Relaxed surfaces of RbV4O10 (Cmcm)

Miller indices refer to the conventional cell with roughly a = 3.7 Å, b = 11.5 Å, c = 19.6 Å. A slab's termination, or an adsorbate's site, needn't be the most stable one. Unless it was free, the lattice is the bulk crystal's, which may come from another functional.

A (001) slab (40 O, 4 Rb and 16 V atoms), relaxed in r2SCAN with the first 28 atoms held:
60
Lattice="3.6552 0 0 0 11.4849 0 0 0 33.6414" pbc="T T F"
O 0 0.563 13.717
O 1.828 3.306 13.693
O 1.828 6.305 13.717
O 0 9.049 13.693
V 0 0.75 15.301
V 1.828 3.098 15.269
V 1.828 6.493 15.301
V 0 8.84 15.269
O 1.828 1.152 15.586
O 0 6.894 15.586
O 0 2.762 15.681
O 1.828 8.504 15.681
O 1.828 4.813 15.896
O 0 10.555 15.896
O 0 0.93 17.745
O 1.828 6.672 17.745
O 1.828 2.981 17.961
O 0 8.723 17.961
O 0 4.591 18.055
O 1.828 10.333 18.055
V 1.828 4.992 18.34
V 0 10.735 18.34
V 0 2.645 18.372
V 1.828 8.387 18.372
O 0 2.436 19.949
O 1.828 5.179 19.924
O 1.828 8.179 19.949
O 0 10.922 19.924
O 1.828 4.835 7.937
O 0 10.578 7.936
O 1.828 1.175 8.166
O 0 2.753 8.166
O 0 6.917 8.166
O 1.828 8.496 8.165
V 0 0.777 8.561
V 1.828 3.152 8.561
V 1.828 6.519 8.561
V 0 8.894 8.561
O 0 0.598 10.142
O 1.828 3.331 10.142
O 1.828 6.339 10.142
O 0 9.073 10.142
Rb 0 4.835 11.931
Rb 1.828 10.578 11.931
Rb 1.828 0.907 21.711
Rb 0 6.65 21.711
O 0 2.412 23.5
O 1.828 5.146 23.499
O 1.828 8.154 23.499
O 0 10.887 23.499
V 0 2.591 25.08
V 1.828 4.966 25.08
V 1.828 8.333 25.08
V 0 10.708 25.08
O 1.828 2.989 25.476
O 0 4.568 25.476
O 0 8.732 25.475
O 1.828 10.31 25.476
O 0 0.907 25.705
O 1.828 6.65 25.705
